Relaxed structures from a DFT study of an adlayer of Cp on Rh(111)

They can include metastable forms and reference structures, such as a clean host or a free molecule. Learned potentials proposed many of the starting structures, and made any amorphous part.

A slab (C5H5Rh64), relaxed in rev-vdW-DF2 with the first 32 atoms held:
74
Lattice="10.7803 0 0 -5.3901 9.336 0 0 0 22.5" pbc="T T F"
Rh 0 1.556 6
Rh 2.695 1.556 6
Rh 5.39 1.556 6
Rh 8.085 1.556 6
Rh -1.347 3.89 6
Rh 1.347 3.89 6
Rh 4.043 3.89 6
Rh 6.738 3.89 6
Rh -2.695 6.224 6
Rh 0 6.224 6
Rh 2.695 6.224 6
Rh 5.39 6.224 6
Rh -4.043 8.558 6
Rh -1.348 8.558 6
Rh 1.348 8.558 6
Rh 4.043 8.558 6
Rh 1.347 0.778 8.2
Rh 4.043 0.778 8.2
Rh 6.738 0.778 8.2
Rh 9.433 0.778 8.2
Rh 0 3.112 8.2
Rh 2.695 3.112 8.2
Rh 5.39 3.112 8.2
Rh 8.085 3.112 8.2
Rh -1.347 5.446 8.2
Rh 1.347 5.446 8.2
Rh 4.043 5.446 8.2
Rh 6.738 5.446 8.2
Rh -2.695 7.78 8.2
Rh 0 7.78 8.2
Rh 2.695 7.78 8.2
Rh 5.39 7.78 8.2
Rh 1.342 2.35 10.364
Rh 4.038 2.337 10.364
Rh 6.733 2.332 10.36
Rh 9.425 2.337 10.363
Rh -2.696 4.674 10.361
Rh 0.001 4.685 10.374
Rh 2.689 4.689 10.383
Rh 5.381 4.674 10.359
Rh -1.336 7.002 10.374
Rh 1.343 7.006 10.384
Rh 4.019 7 10.381
Rh 6.731 7.003 10.366
Rh -2.688 9.332 10.363
Rh 0.011 9.327 10.381
Rh 2.678 9.326 10.381
Rh 5.373 9.333 10.367
Rh -0.005 1.561 12.528
Rh 2.684 1.561 12.527
Rh 5.38 1.582 12.527
Rh 8.079 1.581 12.523
Rh -1.363 3.89 12.527
Rh 1.342 3.861 12.516
Rh 4.051 3.884 12.527
Rh 6.733 3.896 12.526
Rh -2.717 6.226 12.528
Rh 5.4 6.22 12.525
Rh -4.051 8.566 12.527
Rh -1.39 8.587 12.519
Rh 4.064 8.579 12.514
Rh -0.031 6.221 12.601
Rh 2.702 6.212 12.688
Rh 1.334 8.585 12.692
C 0.45 6.528 14.639
C 1.797 5.926 14.692
C 2.781 6.974 14.725
C 0.654 7.991 14.697
C 2.064 8.266 14.726
H 1.971 4.912 15.058
H 3.787 6.864 15.133
H -0.111 8.673 15.072
H 2.508 9.178 15.127
H -0.383 6.067 15.181

A slab (C5H5Rh64), relaxed in rev-vdW-DF2 with the first 32 atoms held:
74
Lattice="10.7803 0 0 -5.3901 9.336 0 0 0 22.5" pbc="T T F"
Rh 0 1.556 6
Rh 2.695 1.556 6
Rh 5.39 1.556 6
Rh 8.085 1.556 6
Rh -1.347 3.89 6
Rh 1.347 3.89 6
Rh 4.043 3.89 6
Rh 6.738 3.89 6
Rh -2.695 6.224 6
Rh 0 6.224 6
Rh 2.695 6.224 6
Rh 5.39 6.224 6
Rh -4.043 8.558 6
Rh -1.348 8.558 6
Rh 1.348 8.558 6
Rh 4.043 8.558 6
Rh 1.347 0.778 8.2
Rh 4.043 0.778 8.2
Rh 6.738 0.778 8.2
Rh 9.433 0.778 8.2
Rh 0 3.112 8.2
Rh 2.695 3.112 8.2
Rh 5.39 3.112 8.2
Rh 8.085 3.112 8.2
Rh -1.347 5.446 8.2
Rh 1.347 5.446 8.2
Rh 4.043 5.446 8.2
Rh 6.738 5.446 8.2
Rh -2.695 7.78 8.2
Rh 0 7.78 8.2
Rh 2.695 7.78 8.2
Rh 5.39 7.78 8.2
Rh 5.382 0.003 10.363
Rh 8.08 0.016 10.364
Rh 10.776 0.003 10.364
Rh 1.338 2.34 10.359
Rh 4.041 2.34 10.361
Rh -1.354 2.355 10.382
Rh 6.738 2.351 10.375
Rh -0.024 4.665 10.381
Rh 2.688 4.67 10.366
Rh 5.402 4.667 10.374
Rh 8.08 4.672 10.384
Rh -4.032 6.993 10.382
Rh -1.365 6.992 10.381
Rh 1.33 6.999 10.367
Rh 4.05 6.998 10.362
Rh -2.7 9.334 10.36
Rh 8.08 1.527 12.516
Rh 0.009 1.55 12.527
Rh 2.69 1.562 12.526
Rh 5.374 1.556 12.527
Rh 1.358 3.886 12.525
Rh 4.021 3.892 12.528
Rh 0.022 6.245 12.514
Rh 2.687 6.231 12.527
Rh 5.348 6.252 12.519
Rh -4.053 8.584 12.527
Rh -1.353 8.582 12.523
Rh 1.342 8.563 12.528
Rh 4.031 8.563 12.527
Rh 6.707 3.887 12.602
Rh -1.341 3.877 12.69
Rh -2.709 6.251 12.694
C 7.186 4.192 14.64
C 8.533 3.589 14.693
C -1.264 4.636 14.728
C 7.391 5.655 14.7
C -1.979 5.929 14.729
H 8.705 2.575 15.059
H -0.258 4.526 15.136
H 6.627 6.337 15.077
H -1.534 6.841 15.131
H 6.353 3.731 15.182

A slab (C5H5Rh64), relaxed in rev-vdW-DF2 with the first 32 atoms held:
74
Lattice="10.7803 0 0 -5.3901 9.336 0 0 0 22.5" pbc="T T F"
Rh 0 1.556 6
Rh 2.695 1.556 6
Rh 5.39 1.556 6
Rh 8.085 1.556 6
Rh -1.347 3.89 6
Rh 1.347 3.89 6
Rh 4.043 3.89 6
Rh 6.738 3.89 6
Rh -2.695 6.224 6
Rh 0 6.224 6
Rh 2.695 6.224 6
Rh 5.39 6.224 6
Rh -4.043 8.558 6
Rh -1.348 8.558 6
Rh 1.348 8.558 6
Rh 4.043 8.558 6
Rh 1.347 0.778 8.2
Rh 4.043 0.778 8.2
Rh 6.738 0.778 8.2
Rh 9.433 0.778 8.2
Rh 0 3.112 8.2
Rh 2.695 3.112 8.2
Rh 5.39 3.112 8.2
Rh 8.085 3.112 8.2
Rh -1.347 5.446 8.2
Rh 1.347 5.446 8.2
Rh 4.043 5.446 8.2
Rh 6.738 5.446 8.2
Rh -2.695 7.78 8.2
Rh 0 7.78 8.2
Rh 2.695 7.78 8.2
Rh 5.39 7.78 8.2
Rh 2.689 0.016 10.364
Rh 5.386 0.004 10.365
Rh 10.773 0.004 10.362
Rh -1.349 2.341 10.36
Rh 6.728 2.34 10.361
Rh 1.346 2.355 10.384
Rh 4.033 2.352 10.372
Rh 0.014 4.665 10.381
Rh 2.69 4.672 10.385
Rh 5.37 4.668 10.372
Rh 8.08 4.67 10.365
Rh -1.339 6.997 10.364
Rh 1.356 6.992 10.38
Rh 4.024 6.994 10.384
Rh 6.721 6.999 10.364
Rh 2.689 9.334 10.36
Rh 2.685 1.528 12.518
Rh -0.024 1.552 12.526
Rh 5.389 1.555 12.528
Rh 8.075 1.562 12.526
Rh -1.377 3.887 12.525
Rh 6.739 3.892 12.528
Rh -2.707 6.232 12.527
Rh 5.41 6.248 12.518
Rh -0.045 6.25 12.516
Rh -4.048 8.561 12.527
Rh -1.36 8.565 12.527
Rh 1.335 8.586 12.525
Rh 4.034 8.582 12.526
Rh 4.056 3.884 12.601
Rh 1.323 3.882 12.693
Rh 2.689 6.251 12.693
C 3.569 4.172 14.64
C 2.214 3.587 14.697
C 1.245 4.649 14.729
C 3.385 5.636 14.697
C 1.979 5.932 14.729
H 2.028 2.578 15.067
H 0.238 4.554 15.138
H 4.161 6.308 15.069
H 1.55 6.849 15.136
H 4.397 3.699 15.179

A slab (C10H10Rh64), relaxed in rev-vdW-DF2 with the first 32 atoms held:
84
Lattice="10.7803 0 0 -5.3901 9.336 0 0 0 22.5" pbc="T T F"
Rh 0 1.556 6
Rh 2.695 1.556 6
Rh 5.39 1.556 6
Rh 8.085 1.556 6
Rh -1.347 3.89 6
Rh 1.347 3.89 6
Rh 4.043 3.89 6
Rh 6.738 3.89 6
Rh -2.695 6.224 6
Rh 0 6.224 6
Rh 2.695 6.224 6
Rh 5.39 6.224 6
Rh -4.043 8.558 6
Rh -1.348 8.558 6
Rh 1.348 8.558 6
Rh 4.043 8.558 6
Rh 1.347 0.778 8.2
Rh 4.043 0.778 8.2
Rh 6.738 0.778 8.2
Rh 9.433 0.778 8.2
Rh 0 3.112 8.2
Rh 2.695 3.112 8.2
Rh 5.39 3.112 8.2
Rh 8.085 3.112 8.2
Rh -1.347 5.446 8.2
Rh 1.347 5.446 8.2
Rh 4.043 5.446 8.2
Rh 6.738 5.446 8.2
Rh -2.695 7.78 8.2
Rh 0 7.78 8.2
Rh 2.695 7.78 8.2
Rh 5.39 7.78 8.2
Rh 2.69 0.002 10.355
Rh 8.08 0.005 10.388
Rh 1.337 2.339 10.353
Rh 4.043 2.337 10.354
Rh 6.744 2.349 10.378
Rh 9.419 2.351 10.377
Rh -0.019 4.67 10.38
Rh 2.691 4.683 10.366
Rh 5.401 4.672 10.378
Rh 8.08 4.673 10.379
Rh -1.354 6.997 10.366
Rh 1.345 7.007 10.379
Rh 4.04 7.007 10.375
Rh 6.737 6.998 10.364
Rh 0.016 9.33 10.384
Rh 5.364 9.33 10.387
Rh 0.023 1.566 12.513
Rh 2.686 1.566 12.523
Rh 5.349 1.571 12.513
Rh 8.077 1.572 12.502
Rh 1.357 3.883 12.515
Rh 4.018 3.883 12.516
Rh -0.01 6.23 12.501
Rh 5.38 6.231 12.505
Rh -4.038 8.584 12.519
Rh -1.378 8.583 12.519
Rh 2.689 6.21 12.584
Rh -2.705 6.262 12.592
Rh -1.328 3.893 12.705
Rh 6.706 3.897 12.702
Rh 1.306 8.576 12.697
Rh 4.063 8.571 12.703
C -2.72 5.713 14.629
C 2.679 6.774 14.627
C -1.967 3.46 14.732
C 7.335 3.452 14.732
C -1.535 4.831 14.688
C 6.886 4.817 14.69
C 1.498 7.66 14.684
C 3.857 7.663 14.691
C 1.936 9.029 14.719
C 3.415 9.031 14.721
H 5.917 5.143 15.072
H -0.569 5.168 15.07
H 0.53 7.328 15.065
H 4.823 7.334 15.076
H 6.735 0.501 15.151
H 9.392 0.507 15.151
H 6.75 2.638 15.16
H -1.374 2.654 15.166
H 2.679 5.82 15.166
H -2.725 6.663 15.176

A slab (C10H10Rh64), relaxed in rev-vdW-DF2 with the first 32 atoms held:
84
Lattice="10.7803 0 0 -5.3901 9.336 0 0 0 22.5" pbc="T T F"
Rh 0 1.556 6
Rh 2.695 1.556 6
Rh 5.39 1.556 6
Rh 8.085 1.556 6
Rh -1.347 3.89 6
Rh 1.347 3.89 6
Rh 4.043 3.89 6
Rh 6.738 3.89 6
Rh -2.695 6.224 6
Rh 0 6.224 6
Rh 2.695 6.224 6
Rh 5.39 6.224 6
Rh -4.043 8.558 6
Rh -1.348 8.558 6
Rh 1.348 8.558 6
Rh 4.043 8.558 6
Rh 1.347 0.778 8.2
Rh 4.043 0.778 8.2
Rh 6.738 0.778 8.2
Rh 9.433 0.778 8.2
Rh 0 3.112 8.2
Rh 2.695 3.112 8.2
Rh 5.39 3.112 8.2
Rh 8.085 3.112 8.2
Rh -1.347 5.446 8.2
Rh 1.347 5.446 8.2
Rh 4.043 5.446 8.2
Rh 6.738 5.446 8.2
Rh -2.695 7.78 8.2
Rh 0 7.78 8.2
Rh 2.695 7.78 8.2
Rh 5.39 7.78 8.2
Rh 8.08 -0.001 10.381
Rh 1.338 2.339 10.354
Rh 4.039 2.337 10.355
Rh 6.737 2.347 10.377
Rh 9.418 2.343 10.367
Rh -0.015 4.675 10.366
Rh 2.691 4.692 10.385
Rh 5.398 4.667 10.373
Rh 8.079 4.669 10.381
Rh -1.359 6.991 10.379
Rh 1.344 7.005 10.383
Rh 4.04 7 10.377
Rh 6.737 6.99 10.376
Rh -2.699 9.333 10.354
Rh 0.015 9.326 10.383
Rh 5.374 9.331 10.367
Rh -0.003 1.554 12.516
Rh 2.676 1.559 12.522
Rh 5.347 1.566 12.518
Rh 8.074 1.562 12.503
Rh 1.341 3.868 12.512
Rh 4.015 3.868 12.518
Rh -0.019 6.225 12.501
Rh 5.378 6.227 12.503
Rh -4.053 8.584 12.513
Rh -1.385 8.587 12.514
Rh -1.332 3.88 12.605
Rh 4.048 8.567 12.592
Rh 6.711 3.874 12.702
Rh -2.706 6.25 12.701
Rh 2.687 6.196 12.7
Rh 1.308 8.583 12.697
C -1.831 4.194 14.639
C 3.53 8.267 14.631
C 7.601 3.593 14.692
C 6.614 4.638 14.725
C -2.041 5.658 14.696
C 7.326 5.933 14.724
C 1.929 6.509 14.715
C 3.338 6.802 14.692
C 1.201 7.797 14.715
C 2.176 8.852 14.689
H 7.378 0.514 15.083
H 7.428 2.592 15.086
H 5.616 4.512 15.148
H 1.502 5.594 15.128
H 4.101 6.132 15.088
H -1.288 6.337 15.095
H -3.892 6.845 15.133
H 0.203 7.912 15.137
H -1.006 3.736 15.197
H 4.354 8.737 15.179

A slab (C10H10Rh64), relaxed in rev-vdW-DF2 with the first 32 atoms held:
84
Lattice="10.7803 0 0 -5.3901 9.336 0 0 0 22.5" pbc="T T F"
Rh 0 1.556 6
Rh 2.695 1.556 6
Rh 5.39 1.556 6
Rh 8.085 1.556 6
Rh -1.347 3.89 6
Rh 1.347 3.89 6
Rh 4.043 3.89 6
Rh 6.738 3.89 6
Rh -2.695 6.224 6
Rh 0 6.224 6
Rh 2.695 6.224 6
Rh 5.39 6.224 6
Rh -4.043 8.558 6
Rh -1.348 8.558 6
Rh 1.348 8.558 6
Rh 4.043 8.558 6
Rh 1.347 0.778 8.2
Rh 4.043 0.778 8.2
Rh 6.738 0.778 8.2
Rh 9.433 0.778 8.2
Rh 0 3.112 8.2
Rh 2.695 3.112 8.2
Rh 5.39 3.112 8.2
Rh 8.085 3.112 8.2
Rh -1.347 5.446 8.2
Rh 1.347 5.446 8.2
Rh 4.043 5.446 8.2
Rh 6.738 5.446 8.2
Rh -2.695 7.78 8.2
Rh 0 7.78 8.2
Rh 2.695 7.78 8.2
Rh 5.39 7.78 8.2
Rh 0.013 0.004 10.377
Rh 2.693 0.001 10.379
Rh 5.379 0.003 10.363
Rh 8.083 0.025 10.387
Rh -1.347 2.334 10.382
Rh 1.351 2.321 10.376
Rh 4.033 2.323 10.38
Rh 6.736 2.336 10.379
Rh -0.023 4.657 10.387
Rh 2.689 4.665 10.355
Rh 5.397 4.664 10.363
Rh 8.083 4.668 10.379
Rh -4.038 7.016 10.381
Rh -1.356 7.011 10.364
Rh 1.34 7.006 10.354
Rh 4.042 7.008 10.355
Rh -0.002 1.557 12.505
Rh 5.38 1.56 12.503
Rh 1.359 3.92 12.514
Rh 4.027 3.913 12.515
Rh -2.704 6.231 12.504
Rh 0.015 6.231 12.518
Rh 2.69 6.227 12.523
Rh 5.362 6.227 12.515
Rh 1.349 8.542 12.518
Rh 4.022 8.533 12.514
Rh 6.709 3.907 12.586
Rh -1.322 8.543 12.599
Rh 8.073 1.532 12.7
Rh 2.698 1.58 12.702
Rh -1.333 3.911 12.701
Rh -4.062 8.545 12.704
C 7.191 3.63 14.628
C -1.807 8.819 14.635
C 3.408 0.95 14.69
C 2.004 1.259 14.729
C 8.773 1.859 14.723
C 7.368 2.165 14.687
C -1.266 3.139 14.724
C -2.23 4.206 14.687
C -3.169 8.248 14.693
C -4.13 9.317 14.731
H 6.597 1.492 15.067
H 4.181 1.62 15.07
H -2.032 5.209 15.068
H -3.37 7.246 15.077
H 9.178 0.945 15.156
H 1.601 2.177 15.158
H -0.271 3.242 15.158
H 6.367 4.108 15.171
H -0.987 8.342 15.185
H -5.127 9.217 15.161

A slab (C10H10Rh64), relaxed in rev-vdW-DF2 with the first 32 atoms held:
84
Lattice="10.7803 0 0 -5.3901 9.336 0 0 0 22.5" pbc="T T F"
Rh 0 1.556 6
Rh 2.695 1.556 6
Rh 5.39 1.556 6
Rh 8.085 1.556 6
Rh -1.347 3.89 6
Rh 1.347 3.89 6
Rh 4.043 3.89 6
Rh 6.738 3.89 6
Rh -2.695 6.224 6
Rh 0 6.224 6
Rh 2.695 6.224 6
Rh 5.39 6.224 6
Rh -4.043 8.558 6
Rh -1.348 8.558 6
Rh 1.348 8.558 6
Rh 4.043 8.558 6
Rh 1.347 0.778 8.2
Rh 4.043 0.778 8.2
Rh 6.738 0.778 8.2
Rh 9.433 0.778 8.2
Rh 0 3.112 8.2
Rh 2.695 3.112 8.2
Rh 5.39 3.112 8.2
Rh 8.085 3.112 8.2
Rh -1.347 5.446 8.2
Rh 1.347 5.446 8.2
Rh 4.043 5.446 8.2
Rh 6.738 5.446 8.2
Rh -2.695 7.78 8.2
Rh 0 7.78 8.2
Rh 2.695 7.78 8.2
Rh 5.39 7.78 8.2
Rh 2.706 0 10.357
Rh 5.396 0.012 10.413
Rh 1.348 2.345 10.358
Rh 4.048 2.344 10.39
Rh 6.719 2.332 10.377
Rh 9.415 2.332 10.357
Rh -0.001 4.684 10.372
Rh 2.705 4.673 10.393
Rh 5.384 4.659 10.373
Rh 8.075 4.665 10.36
Rh -1.333 6.999 10.375
Rh 1.339 7.003 10.38
Rh 4.022 6.994 10.364
Rh 6.726 6.995 10.36
Rh 2.663 9.325 10.384
Rh 5.369 9.329 10.357
Rh 2.642 1.543 12.512
Rh 8.104 1.549 12.517
Rh -0.013 1.552 12.519
Rh -1.367 3.877 12.51
Rh 1.312 3.859 12.506
Rh -2.725 6.225 12.512
Rh 5.391 6.261 12.513
Rh -4.06 8.56 12.521
Rh -1.402 8.568 12.507
Rh 4.054 8.575 12.512
Rh 6.755 3.896 12.571
Rh 2.689 6.229 12.585
Rh 5.368 1.563 12.707
Rh 4.02 3.916 12.668
Rh -0.04 6.202 12.677
Rh 1.328 8.556 12.725
C 6.299 3.628 14.618
C 2.195 6.406 14.627
C 4.609 1.97 14.729
C 6.032 2.18 14.699
C 3.952 3.292 14.718
C 4.986 4.288 14.658
C 0.84 5.816 14.666
C -0.131 6.875 14.723
C 2.01 7.868 14.711
C 0.602 8.155 14.744
H 0.65 4.799 15.015
H 4.88 5.324 14.982
H 4.105 1.094 15.139
H 6.777 1.485 15.09
H 2.959 3.444 15.144
H 7.153 4.065 15.146
H -1.138 6.774 15.13
H 2.786 8.528 15.103
H 2.998 5.938 15.203
H 0.174 9.04 15.206

A slab (C15H15Rh64), relaxed in rev-vdW-DF2 with the first 32 atoms held:
94
Lattice="10.7803 0 0 -5.3901 9.336 0 0 0 22.5" pbc="T T F"
Rh 0 1.556 6
Rh 2.695 1.556 6
Rh 5.39 1.556 6
Rh 8.085 1.556 6
Rh -1.347 3.89 6
Rh 1.347 3.89 6
Rh 4.043 3.89 6
Rh 6.738 3.89 6
Rh -2.695 6.224 6
Rh 0 6.224 6
Rh 2.695 6.224 6
Rh 5.39 6.224 6
Rh -4.043 8.558 6
Rh -1.348 8.558 6
Rh 1.348 8.558 6
Rh 4.043 8.558 6
Rh 1.347 0.778 8.2
Rh 4.043 0.778 8.2
Rh 6.738 0.778 8.2
Rh 9.433 0.778 8.2
Rh 0 3.112 8.2
Rh 2.695 3.112 8.2
Rh 5.39 3.112 8.2
Rh 8.085 3.112 8.2
Rh -1.347 5.446 8.2
Rh 1.347 5.446 8.2
Rh 4.043 5.446 8.2
Rh 6.738 5.446 8.2
Rh -2.695 7.78 8.2
Rh 0 7.78 8.2
Rh 2.695 7.78 8.2
Rh 5.39 7.78 8.2
Rh 2.696 0.003 10.375
Rh 5.391 0.007 10.379
Rh 1.363 2.328 10.369
Rh 4.045 2.34 10.382
Rh 6.723 2.343 10.402
Rh 9.427 2.342 10.355
Rh -2.694 4.672 10.369
Rh -0.01 4.675 10.372
Rh 2.701 4.686 10.38
Rh 5.401 4.673 10.384
Rh -1.349 7.01 10.389
Rh 1.333 6.998 10.394
Rh 4.034 6.998 10.377
Rh 6.727 7 10.366
Rh 2.69 9.328 10.371
Rh 5.373 9.32 10.361
Rh -0.003 1.536 12.49
Rh 8.087 1.544 12.496
Rh 1.357 3.889 12.494
Rh 4.041 3.91 12.505
Rh -2.725 6.272 12.529
Rh -4.065 8.578 12.489
Rh 1.322 8.558 12.503
Rh -1.298 3.803 12.627
Rh 6.775 3.944 12.647
Rh -0.072 6.203 12.635
Rh 5.372 6.237 12.602
Rh -1.353 8.585 12.587
Rh 2.659 1.578 12.694
Rh 5.41 1.592 12.702
Rh 2.652 6.218 12.705
Rh 4.027 8.584 12.693
C 7.636 4.503 14.597
C -1.039 5.707 14.589
C -2.521 5.86 14.56
C 4.86 6.531 14.636
C -1.352 9.171 14.626
C 2.844 0.703 14.682
C 5.202 0.746 14.692
C 3.258 2.079 14.709
C 4.736 2.106 14.711
C -2.026 3.555 14.67
C -0.781 4.268 14.678
C 3.494 5.968 14.699
C 2.538 7.044 14.717
C 4.693 8 14.684
C 3.29 8.317 14.71
H 8.64 2.523 15.011
H 0.166 3.848 15.023
H 1.887 0.354 15.072
H 6.162 0.428 15.102
H 2.657 2.884 15.134
H 5.295 2.938 15.139
H 3.297 4.977 15.111
H -2.986 6.679 15.12
H 1.538 6.968 15.142
H 5.466 8.659 15.08
H 2.884 9.239 15.129
H 6.751 4.341 15.226
H 5.653 6.069 15.231
H -0.435 6.408 15.181
H -1.341 8.245 15.21

A slab (C15H15Rh64), relaxed in rev-vdW-DF2 with the first 32 atoms held:
94
Lattice="10.7803 0 0 -5.3901 9.336 0 0 0 22.5" pbc="T T F"
Rh 0 1.556 6
Rh 2.695 1.556 6
Rh 5.39 1.556 6
Rh 8.085 1.556 6
Rh -1.347 3.89 6
Rh 1.347 3.89 6
Rh 4.043 3.89 6
Rh 6.738 3.89 6
Rh -2.695 6.224 6
Rh 0 6.224 6
Rh 2.695 6.224 6
Rh 5.39 6.224 6
Rh -4.043 8.558 6
Rh -1.348 8.558 6
Rh 1.348 8.558 6
Rh 4.043 8.558 6
Rh 1.347 0.778 8.2
Rh 4.043 0.778 8.2
Rh 6.738 0.778 8.2
Rh 9.433 0.778 8.2
Rh 0 3.112 8.2
Rh 2.695 3.112 8.2
Rh 5.39 3.112 8.2
Rh 8.085 3.112 8.2
Rh -1.347 5.446 8.2
Rh 1.347 5.446 8.2
Rh 4.043 5.446 8.2
Rh 6.738 5.446 8.2
Rh -2.695 7.78 8.2
Rh 0 7.78 8.2
Rh 2.695 7.78 8.2
Rh 5.39 7.78 8.2
Rh 5.367 0.004 10.346
Rh 0.016 0.002 10.375
Rh 2.683 0.003 10.375
Rh 8.086 0.024 10.371
Rh -1.339 2.338 10.382
Rh 1.359 2.344 10.401
Rh 4.023 2.328 10.384
Rh 6.733 2.337 10.375
Rh 0.003 4.653 10.405
Rh 2.697 4.673 10.376
Rh 5.391 4.666 10.382
Rh 8.087 4.663 10.383
Rh -1.359 6.999 10.358
Rh 1.346 7.002 10.352
Rh 4.043 6.996 10.369
Rh 6.722 6.995 10.388
Rh 5.381 1.545 12.495
Rh 0.007 1.566 12.508
Rh 4.059 3.864 12.542
Rh -2.715 6.214 12.501
Rh -0.033 6.25 12.496
Rh 1.311 8.595 12.489
Rh 4.029 8.584 12.49
Rh 6.741 3.887 12.585
Rh 5.33 6.196 12.633
Rh 2.626 6.33 12.609
Rh -1.335 8.536 12.581
Rh 2.687 1.53 12.743
Rh 8.081 1.537 12.701
Rh -1.319 3.906 12.707
Rh 1.412 3.923 12.663
Rh -4.071 8.52 12.662
C 7.226 3.613 14.627
C 3.819 4.33 14.564
C 2.331 4.466 14.607
C 4.428 5.695 14.579
C -3.157 8.088 14.648
C -1.818 8.71 14.621
C 3.344 0.832 14.712
C 1.926 1.082 14.746
C 8.804 1.836 14.718
C 7.399 2.145 14.687
C -1.232 3.114 14.721
C -2.191 4.184 14.691
C 2.064 5.907 14.663
C 3.302 6.632 14.652
C -4.158 9.117 14.717
H 1.113 6.327 14.997
H -3.324 7.064 14.989
H 3.404 7.669 14.978
H 4.092 1.502 15.135
H 6.622 1.479 15.066
H -1.99 5.181 15.086
H -5.152 8.976 15.145
H 9.217 0.925 15.152
H 1.471 1.954 15.21
H -0.242 3.209 15.164
H 4.293 3.54 15.155
H 6.424 4.079 15.207
H 5.329 5.884 15.181
H -0.988 8.252 15.171
H 1.76 3.803 15.268

A slab (C15H15Rh64), relaxed in rev-vdW-DF2 with the first 32 atoms held:
94
Lattice="10.7803 0 0 -5.3901 9.336 0 0 0 22.5" pbc="T T F"
Rh 0 1.556 6
Rh 2.695 1.556 6
Rh 5.39 1.556 6
Rh 8.085 1.556 6
Rh -1.347 3.89 6
Rh 1.347 3.89 6
Rh 4.043 3.89 6
Rh 6.738 3.89 6
Rh -2.695 6.224 6
Rh 0 6.224 6
Rh 2.695 6.224 6
Rh 5.39 6.224 6
Rh -4.043 8.558 6
Rh -1.348 8.558 6
Rh 1.348 8.558 6
Rh 4.043 8.558 6
Rh 1.347 0.778 8.2
Rh 4.043 0.778 8.2
Rh 6.738 0.778 8.2
Rh 9.433 0.778 8.2
Rh 0 3.112 8.2
Rh 2.695 3.112 8.2
Rh 5.39 3.112 8.2
Rh 8.085 3.112 8.2
Rh -1.347 5.446 8.2
Rh 1.347 5.446 8.2
Rh 4.043 5.446 8.2
Rh 6.738 5.446 8.2
Rh -2.695 7.78 8.2
Rh 0 7.78 8.2
Rh 2.695 7.78 8.2
Rh 5.39 7.78 8.2
Rh 5.391 0.006 10.375
Rh 8.084 0.025 10.392
Rh 1.361 2.325 10.368
Rh 4.04 2.335 10.387
Rh 6.719 2.329 10.415
Rh 9.419 2.344 10.375
Rh -0.005 4.667 10.352
Rh 2.707 4.692 10.365
Rh 5.393 4.678 10.373
Rh 8.083 4.666 10.368
Rh -1.359 6.999 10.375
Rh 1.356 7.017 10.373
Rh 4.044 7.015 10.377
Rh 6.738 6.992 10.383
Rh -2.698 9.332 10.369
Rh 5.374 9.327 10.376
Rh 0.007 1.553 12.496
Rh 1.369 3.905 12.487
Rh 4.016 3.909 12.496
Rh 6.697 3.922 12.547
Rh 0.017 6.244 12.488
Rh -4.056 8.557 12.5
Rh 1.338 8.589 12.501
Rh 8.073 1.646 12.637
Rh -1.24 3.905 12.623
Rh -2.701 6.208 12.64
Rh 5.376 6.25 12.608
Rh -1.356 8.536 12.553
Rh 2.646 1.556 12.689
Rh 5.36 1.559 12.734
Rh 2.671 6.234 12.69
Rh 4.027 8.613 12.707
C 7.99 2.853 14.605
C 7.192 4.104 14.567
C -2.665 5.274 14.591
C 4.858 6.566 14.64
C -1.422 9.016 14.606
C 2.767 0.539 14.656
C 5.122 0.597 14.697
C 3.169 1.917 14.734
C -1.39 3.267 14.683
C -1.313 4.702 14.655
C 3.507 5.962 14.686
C 2.519 7.01 14.708
C 4.646 8.028 14.702
C 3.235 8.303 14.714
C 4.643 1.951 14.751
H 1.806 0.17 15.013
H -0.587 2.608 15.022
H -0.438 5.266 14.985
H 6.08 0.272 15.104
H 6.267 4.175 15.145
H 3.333 4.957 15.075
H 1.513 6.903 15.117
H -1.408 8.063 15.147
H 5.387 8.703 15.13
H 2.804 9.209 15.14
H 7.622 1.99 15.173
H 2.558 2.709 15.171
H 5.184 2.765 15.226
H -2.915 6.143 15.217
H 5.662 6.128 15.239
